Relaxed surfaces of NaMoN2 (P63/mmc)

Miller indices refer to the conventional cell with roughly a = 2.9 Å, c = 12.0 Å. A slab's termination, or an adsorbate's site, needn't be the most stable one. Unless it was free, the lattice is the bulk crystal's, which may come from another functional.

A (11-28) slab (18 Mo, 36 N and 18 Na atoms), relaxed in r2SCAN:
72
Lattice="5.0877 0 0 0 16.5837 0 0 0 23.4762" pbc="T T F"
Na 4.992 0.216 7.333
Na 0.096 8.508 7.333
N 0.832 6.028 7.423
N 4.256 14.32 7.423
N 0.693 2.482 7.705
N 4.395 10.774 7.705
Mo 1.404 4.435 7.872
Mo 3.683 12.727 7.872
N 3.259 4.456 8.019
N 1.829 12.748 8.019
Na 2.542 7.347 8.543
Na 2.546 15.639 8.543
N 3.282 1.276 8.67
Mo 4.18 2.95 8.699
N 1.805 9.568 8.67
Mo 0.908 11.242 8.699
N 0.802 4.079 9.621
N 4.286 12.371 9.621
Mo 1.618 2.012 9.709
Na 5.045 6.298 9.702
Mo 3.47 10.304 9.709
Na 0.042 14.59 9.702
N 0.826 0.167 9.783
N 4.261 8.458 9.783
N 3.343 2.901 10.519
N 1.745 11.193 10.519
Mo 4.231 0.976 10.722
Mo 0.857 9.268 10.722
Na 2.553 5.177 10.77
Na 2.535 13.469 10.77
N 1.689 7.392 10.853
N 3.398 15.684 10.853
N 0.837 1.839 11.565
N 4.25 10.131 11.565
Na 0 4.097 11.738
Mo 3.37 8.243 11.738
Na 0 12.389 11.738
Mo 1.717 16.535 11.738
N 4.25 6.355 11.911
N 0.837 14.646 11.911
N 3.398 0.802 12.623
N 1.689 9.094 12.623
Na 2.535 3.017 12.706
Na 2.553 11.309 12.706
Mo 0.857 7.218 12.754
Mo 4.231 15.51 12.754
N 1.745 5.293 12.957
N 3.343 13.585 12.957
N 4.261 8.027 13.694
N 0.826 16.319 13.694
Na 0.042 1.896 13.774
Mo 3.47 6.182 13.767
Na 5.045 10.188 13.774
Mo 1.618 14.474 13.767
N 4.286 4.115 13.856
N 0.802 12.407 13.856
Mo 0.908 5.244 14.777
N 1.805 6.918 14.806
Mo 4.18 13.536 14.777
N 3.282 15.209 14.806
Na 2.546 0.847 14.933
Na 2.542 9.139 14.933
N 1.829 3.738 15.457
N 3.259 12.03 15.457
Mo 3.683 3.759 15.604
Mo 1.404 12.051 15.604
N 4.395 5.712 15.772
N 0.693 14.004 15.772
N 4.256 2.165 16.053
Na 0.096 7.978 16.143
N 0.832 10.457 16.053
Na 4.992 16.27 16.143

A (11-28) slab with H added as an adsorbate (1 H, 36 Mo, 72 N and 36 Na atoms), relaxed in r2SCAN with the first 76 atoms held:
145
Lattice="10.1754 0 0 0 16.5837 0 0 0 23.4762" pbc="T T F"
Na 4.992 0.216 6.083
Na 10.08 0.216 6.083
Na 0.096 8.508 6.083
Na 5.183 8.508 6.083
N 0.832 6.028 6.173
N 5.92 6.028 6.173
N 4.255 14.32 6.173
N 9.343 14.32 6.173
N 0.693 2.481 6.455
N 5.781 2.481 6.455
N 4.395 10.773 6.455
N 9.482 10.773 6.455
Mo 1.404 4.434 6.622
Mo 6.492 4.434 6.622
Mo 3.683 12.726 6.622
Mo 8.771 12.726 6.622
N 3.259 4.455 6.769
N 8.347 4.455 6.769
N 1.828 12.747 6.769
N 6.916 12.747 6.769
Na 2.542 7.347 7.293
Na 7.629 7.347 7.293
Na 2.546 15.638 7.293
Na 7.634 15.638 7.293
N 3.282 1.276 7.42
N 8.37 1.276 7.42
Mo 4.18 2.949 7.449
Mo 9.268 2.949 7.449
N 1.805 9.568 7.42
N 6.893 9.568 7.42
Mo 0.908 11.241 7.449
Mo 5.995 11.241 7.449
N 0.802 4.078 8.371
N 5.89 4.078 8.371
N 4.286 12.37 8.371
N 9.373 12.37 8.371
N 0.827 0.166 8.533
N 5.914 0.166 8.533
Mo 1.618 2.012 8.459
Mo 6.705 2.012 8.459
Na 5.045 6.297 8.451
Na 10.132 6.297 8.451
N 4.261 8.458 8.533
N 9.349 8.458 8.533
Mo 3.47 10.304 8.459
Mo 8.558 10.304 8.459
Na 0.043 14.589 8.451
Na 5.131 14.589 8.451
N 3.343 2.901 9.269
N 8.431 2.901 9.269
N 1.745 11.192 9.269
N 6.832 11.192 9.269
Mo 4.231 0.976 9.472
Mo 9.318 0.976 9.472
Na 2.553 5.176 9.52
Na 7.64 5.176 9.52
Mo 0.857 9.268 9.472
Mo 5.945 9.268 9.472
Na 2.535 13.468 9.52
Na 7.623 13.468 9.52
N 1.689 7.392 9.603
N 6.777 7.392 9.603
N 3.399 15.684 9.603
N 8.486 15.684 9.603
N 0.837 1.839 10.315
N 5.925 1.839 10.315
N 4.25 10.131 10.315
N 9.338 10.131 10.315
Na 0 4.097 10.488
Na 5.088 4.097 10.488
Mo 3.37 8.243 10.488
Mo 8.458 8.243 10.488
Na 0 12.389 10.488
Na 5.088 12.389 10.488
Mo 1.718 16.535 10.488
Mo 6.805 16.535 10.488
N 4.252 6.352 10.671
N 9.331 6.353 10.666
N 0.839 14.647 10.663
N 5.927 14.648 10.663
N 3.403 0.801 11.375
N 8.487 0.804 11.379
Na 2.549 2.991 11.439
N 1.695 9.102 11.372
N 6.774 9.102 11.376
Na 7.628 3.02 11.467
Mo 0.862 7.223 11.498
Mo 5.949 7.227 11.513
Na 2.554 11.31 11.453
Na 7.636 11.308 11.453
Mo 4.234 15.51 11.505
Mo 9.32 15.509 11.505
N 1.722 5.256 11.667
N 6.831 5.293 11.719
N 3.346 13.585 11.709
N 8.434 13.581 11.702
N 9.34 8.032 12.446
N 5.924 16.322 12.449
Na 0.047 1.882 12.529
Na 5.148 1.904 12.531
Mo 3.48 6.175 12.513
Mo 8.571 6.199 12.509
N 4.255 8.021 12.452
Na 5.033 10.19 12.53
Na 10.131 10.187 12.523
Mo 1.621 14.469 12.517
Mo 6.708 14.475 12.517
N 0.83 16.318 12.451
N 4.269 4.109 12.616
N 9.405 4.104 12.609
N 0.803 12.402 12.6
N 5.886 12.41 12.606
Mo 0.966 5.158 13.419
Mo 6.008 5.28 13.536
N 1.736 6.906 13.514
Mo 4.183 13.532 13.527
Mo 9.267 13.512 13.512
N 6.87 6.942 13.569
N 3.286 15.209 13.557
N 8.378 15.199 13.553
Na 2.579 0.846 13.664
Na 7.686 0.858 13.714
Na 2.506 9.11 13.674
Na 7.626 9.163 13.685
N 7.002 3.717 14.141
N 1.778 3.653 14.243
N 3.262 12.03 14.208
N 8.347 12.007 14.192
Mo 3.66 3.773 14.355
Mo 8.797 3.853 14.369
Mo 1.406 12.044 14.35
Mo 6.492 12.053 14.354
N 9.41 5.655 14.545
N 0.69 13.985 14.523
N 5.784 14.001 14.528
N 4.404 5.691 14.554
N 4.296 2.205 14.804
N 0.83 10.453 14.804
N 5.91 10.466 14.81
N 9.435 2.139 14.946
Na 0.069 7.916 14.874
Na 5.16 7.991 14.906
Na 10.089 16.182 14.891
Na 5.018 16.262 14.875
H 0.19 2.26 15.361

A (11-28) slab with OH added as an adsorbate (1 H, 36 Mo, 72 N, 36 Na and 1 O atoms), relaxed in r2SCAN with the first 76 atoms held:
146
Lattice="10.1754 0 0 0 16.5837 0 0 0 23.4762" pbc="T T F"
Na 4.992 0.216 6.083
Na 10.08 0.216 6.083
Na 0.096 8.508 6.083
Na 5.183 8.508 6.083
N 0.832 6.028 6.173
N 5.92 6.028 6.173
N 4.255 14.32 6.173
N 9.343 14.32 6.173
N 0.693 2.481 6.455
N 5.781 2.481 6.455
N 4.395 10.773 6.455
N 9.482 10.773 6.455
Mo 1.404 4.434 6.622
Mo 6.492 4.434 6.622
Mo 3.683 12.726 6.622
Mo 8.771 12.726 6.622
N 3.259 4.455 6.769
N 8.347 4.455 6.769
N 1.828 12.747 6.769
N 6.916 12.747 6.769
Na 2.542 7.347 7.293
Na 7.629 7.347 7.293
Na 2.546 15.638 7.293
Na 7.634 15.638 7.293
N 3.282 1.276 7.42
N 8.37 1.276 7.42
Mo 4.18 2.949 7.449
Mo 9.268 2.949 7.449
N 1.805 9.568 7.42
N 6.893 9.568 7.42
Mo 0.908 11.241 7.449
Mo 5.995 11.241 7.449
N 0.802 4.078 8.371
N 5.89 4.078 8.371
N 4.286 12.37 8.371
N 9.373 12.37 8.371
N 0.827 0.166 8.533
N 5.914 0.166 8.533
Mo 1.618 2.012 8.459
Mo 6.705 2.012 8.459
Na 5.045 6.297 8.451
Na 10.132 6.297 8.451
N 4.261 8.458 8.533
N 9.349 8.458 8.533
Mo 3.47 10.304 8.459
Mo 8.558 10.304 8.459
Na 0.043 14.589 8.451
Na 5.131 14.589 8.451
N 3.343 2.901 9.269
N 8.431 2.901 9.269
N 1.745 11.192 9.269
N 6.832 11.192 9.269
Mo 4.231 0.976 9.472
Mo 9.318 0.976 9.472
Na 2.553 5.176 9.52
Na 7.64 5.176 9.52
Mo 0.857 9.268 9.472
Mo 5.945 9.268 9.472
Na 2.535 13.468 9.52
Na 7.623 13.468 9.52
N 1.689 7.392 9.603
N 6.777 7.392 9.603
N 3.399 15.684 9.603
N 8.486 15.684 9.603
N 0.837 1.839 10.315
N 5.925 1.839 10.315
N 4.25 10.131 10.315
N 9.338 10.131 10.315
Na 0 4.097 10.488
Na 5.088 4.097 10.488
Mo 3.37 8.243 10.488
Mo 8.458 8.243 10.488
Na 0 12.389 10.488
Na 5.088 12.389 10.488
Mo 1.718 16.535 10.488
Mo 6.805 16.535 10.488
N 4.25 6.354 10.656
N 9.34 6.354 10.658
N 0.852 14.64 10.657
N 5.931 14.638 10.657
N 3.406 0.795 11.37
N 8.49 0.793 11.369
N 1.689 9.096 11.374
N 6.778 9.091 11.366
Na 2.548 11.32 11.448
Na 2.535 3.019 11.456
Na 7.624 3.011 11.458
Mo 0.857 7.219 11.503
Mo 5.945 7.215 11.5
Na 7.6 11.329 11.511
Mo 4.231 15.511 11.496
Mo 9.329 15.497 11.495
N 1.744 5.297 11.704
N 6.834 5.288 11.703
N 3.344 13.596 11.725
N 8.449 13.568 11.684
N 4.262 8.028 12.436
N 9.358 8.026 12.44
N 0.831 16.321 12.432
N 5.935 16.324 12.428
Na 0.036 1.893 12.523
Na 5.138 1.9 12.527
Mo 3.471 6.186 12.513
Mo 8.558 6.177 12.514
Na 5.066 10.21 12.499
Na 10.139 10.213 12.54
Mo 1.64 14.469 12.527
Mo 6.717 14.453 12.504
N 4.286 4.121 12.601
N 9.369 4.114 12.604
N 0.832 12.435 12.627
N 5.82 12.49 12.694
Mo 0.906 5.247 13.526
Mo 5.994 5.24 13.524
N 6.9 6.909 13.548
Mo 9.27 13.472 13.511
N 3.248 15.249 13.504
N 8.406 15.182 13.51
N 1.807 6.916 13.558
Na 7.665 9.125 13.64
Mo 4.225 13.559 13.578
Na 7.648 0.803 13.689
Na 2.506 0.875 13.681
Na 2.551 9.125 13.688
N 8.302 11.959 14.097
N 1.82 3.726 14.187
N 6.914 3.741 14.211
Mo 3.673 3.769 14.349
Mo 8.769 3.755 14.353
Mo 1.432 12.087 14.411
N 3.287 12.169 14.447
N 5.756 14.217 14.419
N 4.396 5.713 14.519
N 9.483 5.712 14.517
Mo 6.488 11.973 14.559
N 0.637 13.972 14.573
N 5.966 10.327 14.655
N 4.246 2.179 14.799
N 9.338 2.161 14.794
N 0.874 10.476 14.807
Na 0.099 7.976 14.912
Na 5.204 7.968 14.886
Na 10.074 16.23 14.895
Na 4.927 16.372 14.861
O 6.349 12.488 16.421
H 6.213 13.441 16.466

A (11-28) slab with OH added as an adsorbate (1 H, 36 Mo, 72 N, 36 Na and 1 O atoms), relaxed in r2SCAN with the first 76 atoms held:
146
Lattice="10.1754 0 0 0 16.5837 0 0 0 23.4762" pbc="T T F"
Na 4.992 0.216 6.083
Na 10.08 0.216 6.083
Na 0.096 8.508 6.083
Na 5.183 8.508 6.083
N 0.832 6.028 6.173
N 5.92 6.028 6.173
N 4.255 14.32 6.173
N 9.343 14.32 6.173
N 0.693 2.481 6.455
N 5.781 2.481 6.455
N 4.395 10.773 6.455
N 9.482 10.773 6.455
Mo 1.404 4.434 6.622
Mo 6.492 4.434 6.622
Mo 3.683 12.726 6.622
Mo 8.771 12.726 6.622
N 3.259 4.455 6.769
N 8.347 4.455 6.769
N 1.828 12.747 6.769
N 6.916 12.747 6.769
Na 2.542 7.347 7.293
Na 7.629 7.347 7.293
Na 2.546 15.638 7.293
Na 7.634 15.638 7.293
N 3.282 1.276 7.42
N 8.37 1.276 7.42
Mo 4.18 2.949 7.449
Mo 9.268 2.949 7.449
N 1.805 9.568 7.42
N 6.893 9.568 7.42
Mo 0.908 11.241 7.449
Mo 5.995 11.241 7.449
N 0.802 4.078 8.371
N 5.89 4.078 8.371
N 4.286 12.37 8.371
N 9.373 12.37 8.371
N 0.827 0.166 8.533
N 5.914 0.166 8.533
Mo 1.618 2.012 8.459
Mo 6.705 2.012 8.459
Na 5.045 6.297 8.451
Na 10.132 6.297 8.451
N 4.261 8.458 8.533
N 9.349 8.458 8.533
Mo 3.47 10.304 8.459
Mo 8.558 10.304 8.459
Na 0.043 14.589 8.451
Na 5.131 14.589 8.451
N 3.343 2.901 9.269
N 8.431 2.901 9.269
N 1.745 11.192 9.269
N 6.832 11.192 9.269
Mo 4.231 0.976 9.472
Mo 9.318 0.976 9.472
Na 2.553 5.176 9.52
Na 7.64 5.176 9.52
Mo 0.857 9.268 9.472
Mo 5.945 9.268 9.472
Na 2.535 13.468 9.52
Na 7.623 13.468 9.52
N 1.689 7.392 9.603
N 6.777 7.392 9.603
N 3.399 15.684 9.603
N 8.486 15.684 9.603
N 0.837 1.839 10.315
N 5.925 1.839 10.315
N 4.25 10.131 10.315
N 9.338 10.131 10.315
Na 0 4.097 10.488
Na 5.088 4.097 10.488
Mo 3.37 8.243 10.488
Mo 8.458 8.243 10.488
Na 0 12.389 10.488
Na 5.088 12.389 10.488
Mo 1.718 16.535 10.488
Mo 6.805 16.535 10.488
N 0.851 14.647 10.643
N 4.253 6.353 10.658
N 9.341 6.36 10.667
N 5.942 14.641 10.664
N 3.408 0.792 11.373
N 8.487 0.788 11.369
N 1.683 9.095 11.365
N 6.772 9.093 11.369
Na 2.53 11.33 11.43
Na 2.54 3.017 11.461
Na 7.624 3.017 11.463
Mo 0.858 7.226 11.506
Mo 5.946 7.219 11.503
Na 7.639 11.313 11.461
Mo 4.249 15.479 11.515
Mo 9.322 15.489 11.503
N 1.748 5.304 11.713
N 6.84 5.298 11.715
N 3.359 13.604 11.687
N 8.436 13.579 11.693
N 4.271 8.026 12.434
N 9.354 8.044 12.446
N 0.837 16.319 12.433
Na 0.044 1.897 12.523
Na 5.134 1.882 12.534
Mo 3.475 6.189 12.519
Mo 8.56 6.191 12.524
Na 5.014 10.235 12.532
Mo 6.736 14.44 12.532
Mo 1.637 14.49 12.483
N 5.939 16.304 12.455
N 4.292 4.119 12.61
N 9.375 4.126 12.611
Na 10.152 10.248 12.573
N 5.912 12.442 12.608
N 0.769 12.514 12.613
Mo 0.913 5.264 13.536
Mo 5.998 5.256 13.537
N 3.319 15.224 13.483
N 8.395 15.18 13.516
N 1.818 6.936 13.557
N 6.897 6.926 13.56
Na 2.594 9.207 13.631
N 3.311 11.651 13.611
Mo 4.174 13.483 13.575
Mo 9.357 13.482 13.553
Na 2.561 0.835 13.684
Na 7.648 0.818 13.682
Na 7.613 9.151 13.67
N 1.829 3.754 14.213
N 6.924 3.759 14.226
N 8.38 11.965 14.179
Mo 3.684 3.765 14.357
Mo 8.778 3.766 14.359
Mo 1.678 12.085 14.351
Mo 6.543 12.06 14.368
N 4.398 5.721 14.522
N 9.489 5.732 14.52
N 5.807 13.964 14.543
N 0.704 14.06 14.502
N 4.252 2.172 14.804
N 9.34 2.166 14.794
N 5.918 10.484 14.805
N 0.987 10.569 14.842
Na 0.136 8.007 14.895
Na 5.168 8.003 14.892
Na 5.02 16.234 14.879
Na 10.055 16.276 14.877
O 3.065 13.282 15.464
H 2.578 14.096 15.651
